Relaxed structures: P-3m1 Sc2C(0001) on Fm-3m TiN(100)

7 cells of Sc2C(0001) on 8 of TiN(100), with [1-100] along [011]; the film is strained by +4.0% and +3.0% in the plane and −0.8% along its normal. The learned potential PET-MAD placed the film on the substrate, for up to three pairs of terminations. DFT then relaxed up to 6 Å on each side of the interface, with the rest of the substrate held and the rest of the film rigid, and the same atoms of each slab alone.

The interface (21 C, 48 N, 42 Sc and 48 Ti atoms), relaxed in r2SCAN+rVV10:
159
Lattice="-5.9858 0 0 -2.9929 -11.9716 0 0 0 40.32" pbc="T T F"
N -5.984 -8.979 7.128
N -2.991 -8.979 7.128
N -5.984 -5.986 7.128
N -2.991 -5.986 7.128
N -5.984 -2.993 7.128
N -2.991 -2.993 7.128
N -5.984 0 7.128
N -2.991 0 7.128
Ti -7.482 -10.478 7.311
Ti -4.489 -10.478 7.311
Ti -7.482 -7.485 7.311
Ti -4.489 -7.485 7.311
Ti -4.489 -4.492 7.311
Ti -1.496 -4.492 7.311
Ti -4.489 -1.499 7.311
Ti -1.496 -1.499 7.311
N -7.482 -10.477 9.291
N -4.49 -10.477 9.291
Ti -5.988 -8.981 9.312
Ti -2.995 -8.981 9.312
N -7.482 -7.484 9.291
N -4.49 -7.484 9.291
Ti -5.988 -5.988 9.312
Ti -2.995 -5.988 9.312
N -4.49 -4.491 9.291
N -1.497 -4.491 9.291
Ti -5.988 -2.995 9.312
Ti -2.995 -2.995 9.312
N -4.49 -1.498 9.291
N -1.497 -1.498 9.291
Ti -2.995 -0.002 9.312
Ti -0.002 -0.002 9.312
Ti -7.485 -10.475 11.392
Ti -4.492 -10.475 11.392
N -5.986 -8.98 11.421
N -2.993 -8.98 11.421
Ti -7.485 -7.482 11.392
Ti -4.492 -7.482 11.392
N -5.986 -5.987 11.421
N -2.993 -5.987 11.421
Ti -4.492 -4.49 11.392
Ti -1.499 -4.49 11.392
N -5.986 -2.994 11.421
N -2.993 -2.994 11.421
Ti -4.492 -1.497 11.392
Ti -1.499 -1.497 11.392
N -2.993 -0.001 11.421
N -0.001 -0.001 11.421
Ti -5.988 -11.97 13.54
N -7.487 -10.476 13.496
N -4.491 -10.476 13.505
Ti -5.989 -8.981 13.54
Ti -2.997 -8.978 13.541
N -7.486 -7.483 13.497
N -4.492 -7.483 13.504
Ti -5.988 -5.991 13.539
Ti -2.996 -5.981 13.541
N -4.492 -4.49 13.502
N -1.499 -4.49 13.499
Ti -5.988 -2.999 13.54
Ti -2.995 -2.988 13.539
N -4.493 -1.497 13.498
N -1.498 -1.497 13.503
Ti -0.003 -0.004 13.541
N -2.995 -11.969 15.624
Ti -7.478 -10.476 15.61
Ti -4.5 -10.473 15.624
N -5.992 -8.979 15.622
N -2.995 -8.98 15.625
Ti -7.479 -7.482 15.612
Ti -4.498 -7.488 15.624
N -5.991 -5.984 15.621
N -2.995 -5.991 15.623
Ti -4.492 -4.497 15.624
Ti -1.497 -4.485 15.619
N -5.988 -2.989 15.622
N -2.996 -2.997 15.622
Ti -4.487 -1.5 15.616
Ti -1.503 -1.49 15.626
N -2.999 -0.002 15.621
Ti -6.012 -8.981 17.6
Ti -2.983 -8.979 17.592
Ti -6 -5.989 17.594
Ti -2.984 -5.987 17.589
Ti -5.983 -2.995 17.588
Ti -2.994 -2.991 17.588
Ti -5.977 0.001 17.59
Ti -3.013 0 17.596
N -7.493 -10.485 17.841
N -7.491 -7.466 17.842
N -4.496 -1.529 17.85
N -4.485 -7.504 17.942
N -4.488 -4.529 17.886
N -1.5 -4.455 17.858
N -1.493 -1.461 17.905
N -4.486 -10.464 17.954
Sc -7.477 -10.59 20.082
Sc -4.551 -8.899 20.103
Sc -7.48 -7.261 20.082
Sc -4.54 -5.407 20.092
Sc -1.523 -3.885 20.085
Sc -4.505 -1.973 20.084
Sc -1.553 -0.429 20.096
C -2.558 -8.916 21.21
C -2.549 -5.517 21.22
C -5.528 -3.753 21.248
C -5.546 -0.342 21.213
C -5.512 -10.63 21.323
C -5.514 -7.19 21.312
C -2.529 -2.097 21.271
Sc -3.524 -10.625 22.468
Sc -6.499 -8.916 22.486
Sc -3.524 -7.198 22.469
Sc -6.506 -5.506 22.48
Sc -3.521 -3.77 22.475
Sc -0.53 -2.082 22.472
Sc -3.511 -0.351 22.484
Sc -5.49 -10.625 25.438
Sc -2.497 -8.915 25.438
Sc -5.49 -7.205 25.438
Sc -2.497 -5.495 25.438
Sc -5.49 -3.784 25.438
Sc -2.497 -2.074 25.438
Sc -5.49 -0.364 25.438
C -3.492 -10.627 26.646
C -6.485 -8.917 26.646
C -3.492 -7.207 26.646
C -6.485 -5.497 26.646
C -3.492 -3.787 26.646
C -6.485 -2.076 26.646
C -3.492 -0.366 26.646
Sc -7.483 -10.627 27.854
Sc -4.49 -8.917 27.854
Sc -7.483 -7.207 27.854
Sc -4.49 -5.497 27.854
Sc -1.497 -3.787 27.854
Sc -4.49 -2.076 27.854
Sc -1.497 -0.366 27.854
Sc -5.481 -10.637 30.869
Sc -2.488 -8.927 30.869
Sc -5.481 -7.217 30.869
Sc -2.488 -5.506 30.869
Sc -5.481 -3.796 30.869
Sc -2.488 -2.086 30.869
Sc -5.481 -0.376 30.869
C -3.484 -10.64 32.119
C -6.477 -8.93 32.119
C -3.484 -7.22 32.119
C -6.477 -5.509 32.119
C -3.484 -3.799 32.119
C -6.477 -2.089 32.119
C -3.484 -0.379 32.119
Sc -7.476 -10.641 33.229
Sc -4.483 -8.931 33.229
Sc -7.476 -7.221 33.229
Sc -4.483 -5.511 33.229
Sc -1.49 -3.8 33.229
Sc -4.483 -2.09 33.229
Sc -1.49 -0.38 33.229

The strained slab of P-3m1 Sc2C(0001) alone (21 C and 42 Sc atoms), relaxed in r2SCAN+rVV10:
63
Lattice="-5.9858 0 0 -2.9929 -11.9716 0 0 0 26.88" pbc="T T F"
Sc -7.56 -10.62 6.784
Sc -4.568 -8.91 6.784
Sc -7.561 -7.2 6.784
Sc -4.568 -5.49 6.784
Sc -1.575 -3.779 6.784
Sc -4.568 -2.069 6.784
Sc -1.575 -0.359 6.784
C -5.57 -10.62 7.807
C -2.578 -8.909 7.807
C -5.57 -7.199 7.807
C -2.578 -5.489 7.807
C -5.57 -3.779 7.807
C -2.578 -2.068 7.807
C -5.57 -0.358 7.807
Sc -3.566 -10.62 9.131
Sc -6.559 -8.909 9.131
Sc -3.566 -7.199 9.131
Sc -6.558 -5.489 9.131
Sc -3.566 -3.779 9.131
Sc -0.573 -2.068 9.131
Sc -3.566 -0.358 9.131
Sc -6.861 -10.598 12.229
Sc -3.869 -8.888 12.229
Sc -6.861 -7.178 12.229
Sc -3.869 -5.468 12.229
Sc -6.861 -3.757 12.229
Sc -3.869 -2.047 12.229
Sc -0.876 -0.337 12.229
C -4.863 -10.601 13.437
C -7.856 -8.89 13.437
C -4.863 -7.18 13.437
C -1.87 -5.47 13.437
C -4.863 -3.76 13.437
C -1.87 -2.049 13.437
C -4.863 -0.339 13.437
Sc -2.869 -10.601 14.645
Sc -5.861 -8.89 14.645
Sc -2.869 -7.18 14.645
Sc -5.861 -5.47 14.645
Sc -2.868 -3.76 14.645
Sc -5.861 -2.049 14.645
Sc -2.869 -0.339 14.645
Sc -6.852 -10.61 17.66
Sc -3.859 -8.9 17.66
Sc -6.852 -7.19 17.66
Sc -3.859 -5.479 17.66
Sc -6.852 -3.769 17.66
Sc -3.859 -2.059 17.66
Sc -0.866 -0.349 17.66
C -4.856 -10.613 18.91
C -7.848 -8.903 18.91
C -4.856 -7.193 18.91
C -1.863 -5.482 18.91
C -4.856 -3.772 18.91
C -1.863 -2.062 18.91
C -4.856 -0.352 18.91
Sc -2.861 -10.614 20.02
Sc -5.854 -8.904 20.02
Sc -2.861 -7.194 20.02
Sc -5.854 -5.484 20.02
Sc -2.861 -3.773 20.02
Sc -5.854 -2.063 20.02
Sc -2.861 -0.353 20.02
